Relaxed structures: CaMgCu2P2

In CaMgCu2P2, every P atom was replaced by As or Sb. Each began in the structure of CaMgCu2P2, and the atoms and the lattice relaxed within its symmetry.

CaMgCu2P2 (P-3m1), relaxed in PBEsol (VASP):
{"group": "P-3m1", "cell": {"a": 3.95, "c": 7.249}, "sites": [["Ca", "1a", 0, 0, 0], ["Cu", "2d", "1/3", "2/3", 0.2874], ["Mg", "1b", 0, 0, 0.5], ["P", "2d", "1/3", "2/3", 0.7383]]}

CaMgCu2P2 (P-3m1), relaxed in optPBE-vdW (VASP):
{"group": "P-3m1", "cell": {"a": 4.018, "c": 7.353}, "sites": [["Ca", "1a", 0, 0, 0], ["Cu", "2d", "1/3", "2/3", 0.2884], ["Mg", "1b", 0, 0, 0.5], ["P", "2d", "1/3", "2/3", 0.7394]]}

CaMgCu2P2 (P-3m1), relaxed in LDA (GPAW):
{"group": "P-3m1", "cell": {"a": 3.911, "c": 7.171}, "sites": [["Ca", "1a", 0, 0, 0], ["Cu", "2d", "1/3", "2/3", 0.2873], ["Mg", "1b", 0, 0, 0.5], ["P", "2d", "1/3", "2/3", 0.7391]]}

CaMgCu2As2 (P-3m1), relaxed in PBEsol (VASP):
{"group": "P-3m1", "cell": {"a": 4.106, "c": 7.268}, "sites": [["As", "2d", "1/3", "2/3", 0.742], ["Ca", "1a", 0, 0, 0], ["Cu", "2d", "1/3", "2/3", 0.3011], ["Mg", "1b", 0, 0, 0.5]]}

CaMgCu2As2 (P-3m1), relaxed in optPBE-vdW (VASP):
{"group": "P-3m1", "cell": {"a": 4.182, "c": 7.401}, "sites": [["As", "2d", "1/3", "2/3", 0.7441], ["Ca", "1a", 0, 0, 0], ["Cu", "2d", "1/3", "2/3", 0.3029], ["Mg", "1b", 0, 0, 0.5]]}

CaMgCu2As2 (P-3m1), relaxed in LDA (GPAW):
{"group": "P-3m1", "cell": {"a": 4.061, "c": 7.166}, "sites": [["As", "2d", "1/3", "2/3", 0.7432], ["Ca", "1a", 0, 0, 0], ["Cu", "2d", "1/3", "2/3", 0.3024], ["Mg", "1b", 0, 0, 0.5]]}

CaMgCu2Sb2 (P-3m1), relaxed in PBEsol (VASP):
{"group": "P-3m1", "cell": {"a": 4.373, "c": 7.428}, "sites": [["Ca", "1a", 0, 0, 0], ["Cu", "2d", "1/3", "2/3", 0.3496], ["Mg", "1b", 0, 0, 0.5], ["Sb", "2d", "1/3", "2/3", 0.744]]}

CaMgCu2Sb2 (P-3m1), relaxed in optPBE-vdW (VASP):
{"group": "P-3m1", "cell": {"a": 4.445, "c": 7.609}, "sites": [["Ca", "1a", 0, 0, 0], ["Cu", "2d", "1/3", "2/3", 0.3466], ["Mg", "1b", 0, 0, 0.5], ["Sb", "2d", "1/3", "2/3", 0.746]]}

CaMgCu2Sb2 (P-3m1), relaxed in LDA (GPAW):
{"group": "P-3m1", "cell": {"a": 4.313, "c": 7.32}, "sites": [["Ca", "1a", 0, 0, 0], ["Cu", "2d", "1/3", "2/3", 0.3492], ["Mg", "1b", 0, 0, 0.5], ["Sb", "2d", "1/3", "2/3", 0.7444]]}

CaMgCu2As2 (P-3m1), held on the lattice of CaMgCu2P2, relaxed in r2SCAN (VASP):
{"group": "P-3m1", "cell": {"a": 3.964, "c": 7.347}, "sites": [["As", "2d", "1/3", "2/3", 0.7418], ["Ca", "1a", 0, 0, 0], ["Cu", "2d", "1/3", "2/3", 0.2997], ["Mg", "1b", 0, 0, 0.5]]}

CaMgCu2As2 (P-3m1), held on the lattice of CaMgCu2P2, relaxed in PBEsol (VASP):
{"group": "P-3m1", "cell": {"a": 3.95, "c": 7.249}, "sites": [["As", "2d", "1/3", "2/3", 0.745], ["Ca", "1a", 0, 0, 0], ["Cu", "2d", "1/3", "2/3", 0.3012], ["Mg", "1b", 0, 0, 0.5]]}

CaMgCu2As2 (P-3m1), held on the lattice of CaMgCu2P2, relaxed in optPBE-vdW (VASP):
{"group": "P-3m1", "cell": {"a": 4.018, "c": 7.354}, "sites": [["As", "2d", "1/3", "2/3", 0.7464], ["Ca", "1a", 0, 0, 0], ["Cu", "2d", "1/3", "2/3", 0.3047], ["Mg", "1b", 0, 0, 0.5]]}

CaMgCu2As2 (P-3m1), held on the lattice of CaMgCu2P2, relaxed in LDA (GPAW):
{"group": "P-3m1", "cell": {"a": 3.911, "c": 7.171}, "sites": [["As", "2d", "1/3", "2/3", 0.7461], ["Ca", "1a", 0, 0, 0], ["Cu", "2d", "1/3", "2/3", 0.3028], ["Mg", "1b", 0, 0, 0.5]]}
